Relaxed structures from a DFT study of a neutral O atom on C's site in H-covered 4H-SiC(0001)

They can include metastable forms, forms that only their symmetry keeps from distorting, and reference structures, such as a clean host or a free molecule. Many lattices were held, and may come from another functional. Learned potentials proposed many of the starting structures, and made any amorphous part.

A slab (59 C, 24 H, 1 O and 60 Si atoms), relaxed in r2SCAN+rVV10 with the first 36 atoms held:
144
Lattice="10.6518 0 0 -5.3259 9.2247 0 0 0 25" pbc="T T F"
H 3.551 0 6
H 8.877 0 6
H 0.888 1.538 6
H 6.213 1.538 6
H -1.775 3.075 6
H 3.551 3.075 6
H 0.888 4.612 6
H 6.213 4.612 6
H -1.775 6.15 6
H 3.551 6.15 6
H -4.438 7.687 6
H 0.888 7.687 6
C 3.551 0 7.08
C 8.877 0 7.08
C 0.888 1.538 7.08
C 6.213 1.538 7.08
C -1.775 3.075 7.08
C 3.551 3.075 7.08
C 0.888 4.612 7.08
C 6.213 4.612 7.08
C -1.775 6.15 7.08
C 3.551 6.15 7.08
C -4.438 7.687 7.08
C 0.888 7.687 7.08
Si 1.775 0 7.707
Si 7.101 0 7.707
Si -0.888 1.538 7.707
Si 4.438 1.538 7.707
Si 1.775 3.075 7.707
Si 7.101 3.075 7.707
Si -0.888 4.612 7.707
Si 4.438 4.612 7.707
Si -3.551 6.15 7.707
Si 1.775 6.15 7.707
Si -0.888 7.687 7.707
Si 4.438 7.687 7.707
C 1.775 0 9.595
C 7.101 -0.001 9.597
C 4.439 1.538 9.594
C 9.763 1.538 9.597
C 1.775 3.075 9.595
C 7.101 3.076 9.597
C -0.889 4.611 9.596
C 4.44 4.615 9.593
C 1.774 6.148 9.596
C -3.551 6.152 9.596
C -0.886 7.685 9.593
C 4.437 7.689 9.596
Si 8.876 0.001 10.23
Si 0.886 1.537 10.222
Si 6.215 1.537 10.227
Si 3.553 3.079 10.218
Si 8.875 3.074 10.229
Si 0.886 4.611 10.226
Si 6.214 4.614 10.227
Si -1.776 6.149 10.226
Si 3.549 6.151 10.226
Si -4.44 7.689 10.226
Si 0.888 7.686 10.227
Si -1.772 9.221 10.218
C 8.875 0.002 12.117
C 0.889 1.537 12.109
C 6.215 1.538 12.11
C 3.555 3.082 12.097
C 8.875 3.073 12.116
C 0.883 4.609 12.112
C 6.214 4.616 12.11
C -1.778 6.148 12.108
C 3.548 6.152 12.109
C 0.888 7.684 12.111
C 6.209 7.691 12.112
C -1.771 9.218 12.097
Si 10.646 0.002 12.747
Si 2.68 1.538 12.709
Si -0.006 3.073 12.747
Si 5.329 3.076 12.741
Si 2.661 4.615 12.74
Si -0.005 6.148 12.744
Si 5.321 6.152 12.744
Si -2.665 7.685 12.74
Si 0.003 9.223 12.742
Si 7.986 1.538 12.761
Si 7.988 4.61 12.754
Si 2.662 7.69 12.755
C 2.691 1.538 14.583
C 5.327 3.078 14.63
C 2.656 4.615 14.63
C 7.988 4.604 14.643
C -0.01 6.141 14.632
C 5.316 6.159 14.632
C -2.67 7.685 14.63
C 2.662 7.696 14.644
C 0.001 9.222 14.63
C -0.004 0.016 14.659
C 7.978 1.538 14.651
C -0.004 3.059 14.659
Si 0.932 1.538 15.14
Si 3.557 3.082 15.242
Si -1.769 9.218 15.242
Si 8.857 0.018 15.323
Si 6.204 1.538 15.28
Si 8.857 3.057 15.323
Si 0.88 4.609 15.258
Si 6.205 4.62 15.263
Si -1.787 6.141 15.268
Si 3.539 6.158 15.268
Si 0.879 7.68 15.263
Si 6.205 7.691 15.259
O 1.214 1.538 16.881
C 3.525 0.003 17.126
C 3.526 3.072 17.126
C 0.852 4.561 17.147
C 6.165 4.641 17.132
C -1.808 6.145 17.15
C 3.518 6.154 17.15
C 0.838 7.659 17.132
C 6.178 7.738 17.148
C 6.178 1.537 17.165
C 8.811 3.077 17.184
C 3.485 9.223 17.184
Si 1.763 0.022 17.714
Si 1.764 3.053 17.714
Si 4.414 1.537 17.762
Si 7.054 3.094 17.787
Si -0.936 4.585 17.781
Si 4.405 4.623 17.756
Si 1.741 6.135 17.762
Si 7.067 6.164 17.762
Si -0.921 7.677 17.757
Si 4.389 7.715 17.782
Si 1.728 9.205 17.787
Si 9.474 1.537 18.224
H 1.668 0.318 19.154
H 8.364 1.538 19.248
H 1.668 2.757 19.153
H 4.395 4.597 19.247
H -0.932 7.704 19.247
H 4.367 1.537 19.251
H 6.935 3.226 19.262
H -0.902 4.641 19.269
H 1.732 6.128 19.252
H 7.058 6.17 19.252
H 4.423 7.659 19.269
H 1.609 9.074 19.263

A slab (59 C, 24 H, 1 O and 60 Si atoms), relaxed in r2SCAN+rVV10 with the first 36 atoms held:
144
Lattice="10.6518 0 0 -5.3259 9.2247 0 0 0 25" pbc="T T F"
H 3.551 0 6
H 8.877 0 6
H 0.888 1.538 6
H 6.213 1.538 6
H -1.775 3.075 6
H 3.551 3.075 6
H 0.888 4.612 6
H 6.213 4.612 6
H -1.775 6.15 6
H 3.551 6.15 6
H -4.438 7.687 6
H 0.888 7.687 6
C 3.551 0 7.08
C 8.877 0 7.08
C 0.888 1.538 7.08
C 6.213 1.538 7.08
C -1.775 3.075 7.08
C 3.551 3.075 7.08
C 0.888 4.612 7.08
C 6.213 4.612 7.08
C -1.775 6.15 7.08
C 3.551 6.15 7.08
C -4.438 7.687 7.08
C 0.888 7.687 7.08
Si 1.775 0 7.707
Si 7.101 0 7.707
Si -0.888 1.538 7.707
Si 4.438 1.538 7.707
Si 1.775 3.075 7.707
Si 7.101 3.075 7.707
Si -0.888 4.612 7.707
Si 4.438 4.612 7.707
Si -3.551 6.15 7.707
Si 1.775 6.15 7.707
Si -0.888 7.687 7.707
Si 4.438 7.687 7.707
C -0.882 1.536 9.607
C 4.437 1.538 9.591
C 1.773 3.074 9.595
C 7.103 3.071 9.6
C -0.893 4.609 9.598
C 4.446 4.627 9.582
C 1.77 6.147 9.6
C -3.551 6.153 9.594
C -0.888 7.684 9.593
C 4.434 7.69 9.594
C -3.553 9.222 9.595
C 1.774 9.222 9.598
Si 0.894 1.532 10.237
Si 6.211 1.532 10.23
Si -1.773 3.071 10.241
Si 3.56 3.095 10.187
Si 0.878 4.608 10.231
Si 6.22 4.616 10.222
Si -1.779 6.149 10.228
Si 3.547 6.155 10.223
Si 0.883 7.687 10.234
Si 6.206 7.686 10.228
Si -1.776 9.217 10.212
Si 3.548 9.224 10.234
C 3.572 3.118 12.047
C 6.202 1.527 12.115
C -1.767 3.061 12.131
C 0.871 4.599 12.117
C 6.224 4.617 12.101
C -1.783 6.15 12.111
C 3.542 6.156 12.105
C 0.871 7.685 12.12
C 6.198 7.683 12.111
C -1.784 9.216 12.095
C 3.545 9.223 12.117
C 0.921 1.524 12.155
Si 2.736 1.576 12.614
Si 5.344 3.084 12.726
Si 2.649 4.622 12.715
Si 5.316 6.142 12.746
Si -2.686 7.682 12.746
Si 7.977 1.526 12.76
Si 0.012 3.045 12.792
Si -2.656 4.606 12.754
Si -0.014 6.141 12.755
Si 2.643 7.687 12.754
Si -0.026 9.219 12.775
Si 5.313 9.209 12.78
O 3.176 1.729 14.254
C 7.951 1.509 14.649
C 5.37 3.096 14.616
C -2.651 4.591 14.643
C 2.637 4.587 14.601
C -0.029 6.112 14.642
C 5.293 6.117 14.636
C -2.721 7.668 14.629
C 2.59 7.662 14.642
C 0.034 2.975 14.687
C 5.221 9.144 14.659
C -0.115 9.219 14.67
Si 3.62 3.135 15.179
Si 3.322 0.039 15.327
Si 6.169 1.512 15.268
Si 8.877 3.024 15.287
Si 0.863 4.559 15.271
Si 6.229 4.608 15.261
Si -1.798 6.139 15.269
Si 3.508 6.135 15.253
Si 0.809 7.674 15.274
Si 6.159 7.652 15.273
Si 3.48 9.187 15.286
Si 0.854 1.328 15.46
C 3.482 3.005 17.034
C 6.166 4.587 17.141
C 3.497 6.113 17.135
C 6.162 1.514 17.154
C 8.823 3.047 17.169
C 0.846 4.578 17.152
C -1.825 6.125 17.155
C 0.827 7.656 17.156
C 6.163 7.658 17.162
C -1.84 9.204 17.21
C 3.48 9.186 17.175
C 0.769 1.491 17.347
Si 4.375 4.558 17.707
Si 4.385 1.516 17.758
Si 1.728 3.04 17.773
Si 7.046 3.053 17.772
Si -0.933 4.584 17.771
Si 1.724 6.12 17.765
Si 7.049 6.12 17.776
Si 4.382 7.649 17.774
Si -0.94 7.659 17.785
Si 1.706 9.19 17.781
Si 9.644 1.504 17.865
Si -3.613 9.177 17.861
H 4.358 1.626 19.244
H 4.328 4.47 19.193
H 9.461 1.5 19.347
H 1.886 3.127 19.252
H 7.034 3.068 19.261
H -0.916 4.592 19.262
H 1.743 6.124 19.255
H 7.052 6.109 19.266
H -0.926 7.627 19.277
H 4.383 7.624 19.265
H -3.588 9.057 19.347
H 1.681 9.194 19.271

A slab (59 C, 24 H, 1 O and 60 Si atoms), relaxed in r2SCAN+rVV10 with the first 36 atoms held:
144
Lattice="10.6518 0 0 -5.3259 9.2247 0 0 0 25" pbc="T T F"
H 3.551 0 6
H 8.877 0 6
H 0.888 1.538 6
H 6.213 1.538 6
H -1.775 3.075 6
H 3.551 3.075 6
H 0.888 4.612 6
H 6.213 4.612 6
H -1.775 6.15 6
H 3.551 6.15 6
H -4.438 7.687 6
H 0.888 7.687 6
C 3.551 0 7.08
C 8.877 0 7.08
C 0.888 1.538 7.08
C 6.213 1.538 7.08
C -1.775 3.075 7.08
C 3.551 3.075 7.08
C 0.888 4.612 7.08
C 6.213 4.612 7.08
C -1.775 6.15 7.08
C 3.551 6.15 7.08
C -4.438 7.687 7.08
C 0.888 7.687 7.08
Si 1.775 0 7.707
Si 7.101 0 7.707
Si -0.888 1.538 7.707
Si 4.438 1.538 7.707
Si 1.775 3.075 7.707
Si 7.101 3.075 7.707
Si -0.888 4.612 7.707
Si 4.438 4.612 7.707
Si -3.551 6.15 7.707
Si 1.775 6.15 7.707
Si -0.888 7.687 7.707
Si 4.438 7.687 7.707
C 1.772 0.016 9.62
C 4.444 1.538 9.597
C 9.74 1.537 9.569
C 1.772 3.06 9.62
C 7.101 3.079 9.592
C -0.879 4.613 9.596
C 4.445 4.61 9.594
C 1.786 6.146 9.594
C -3.54 6.154 9.594
C -0.881 7.69 9.594
C 4.447 7.687 9.596
C 1.775 9.221 9.592
Si 3.567 0.003 10.245
Si 0.843 1.538 10.152
Si 6.223 1.537 10.229
Si 3.566 3.073 10.244
Si 8.869 3.081 10.22
Si 0.9 4.615 10.224
Si 6.223 4.617 10.229
Si 3.563 6.144 10.228
Si -1.763 6.155 10.228
Si -4.426 7.686 10.223
Si 0.897 7.683 10.229
Si 3.544 9.219 10.22
O 0.418 1.539 11.893
C 6.245 1.538 12.109
C -1.773 3.089 12.103
C 3.631 3.096 12.114
C 0.923 4.579 12.101
C 6.257 4.634 12.11
C 3.586 6.146 12.109
C -1.74 6.154 12.109
C -4.403 7.721 12.101
C 0.931 7.666 12.11
C -1.693 9.202 12.113
C 3.554 9.211 12.104
Si 8.008 1.537 12.735
Si -0.02 3.106 12.732
Si -2.634 4.631 12.744
Si 2.712 4.596 12.742
Si 0.035 6.138 12.744
Si 5.361 6.161 12.744
Si -2.614 7.704 12.742
Si 2.692 7.67 12.744
Si 5.307 9.195 12.732
Si 2.871 1.535 12.838
Si 5.375 3.084 12.752
Si 0.05 9.216 12.753
C 0.06 0.022 14.599
C 8.035 1.538 14.626
C 0.06 3.053 14.599
C 5.389 3.084 14.643
C -2.607 4.616 14.634
C 2.721 4.604 14.635
C 0.055 6.144 14.632
C 5.381 6.156 14.633
C -2.605 7.696 14.635
C 2.719 7.684 14.634
C 0.063 9.216 14.643
C 2.769 1.537 14.71
Si 0.946 4.605 15.249
Si -4.379 7.695 15.249
Si 8.927 0.006 15.252
Si 0.97 1.537 15.255
Si 6.263 1.538 15.267
Si -1.725 3.07 15.252
Si 3.628 3.08 15.298
Si 6.272 4.618 15.268
Si 3.606 6.147 15.263
Si -1.72 6.152 15.262
Si 0.946 7.682 15.268
Si -1.698 9.219 15.298
C 8.934 0.003 17.135
C 0.943 1.538 17.145
C -1.717 3.072 17.135
C 0.941 4.604 17.134
C 3.608 6.15 17.148
C -1.718 6.15 17.148
C -4.385 7.696 17.134
C 6.27 1.538 17.153
C 3.613 3.086 17.182
C 6.272 4.618 17.154
C 0.946 7.682 17.154
C -1.713 9.214 17.182
Si 1.829 0 17.772
Si -0.832 1.538 17.76
Si 4.498 1.538 17.785
Si 1.829 3.075 17.771
Si 7.161 3.077 17.764
Si -0.832 4.608 17.756
Si 4.501 4.624 17.787
Si 1.832 6.141 17.762
Si -3.494 6.159 17.761
Si -0.825 7.676 17.787
Si 4.494 7.691 17.756
Si 1.835 9.223 17.764
H -0.83 4.601 19.247
H 4.496 7.699 19.247
H -0.847 1.538 19.251
H 4.514 1.538 19.276
H 1.804 3.078 19.261
H 7.174 3.08 19.255
H 4.518 4.652 19.277
H 1.827 6.121 19.252
H -3.498 6.179 19.252
H -0.808 7.647 19.277
H -3.522 9.222 19.262
H 1.848 9.22 19.255
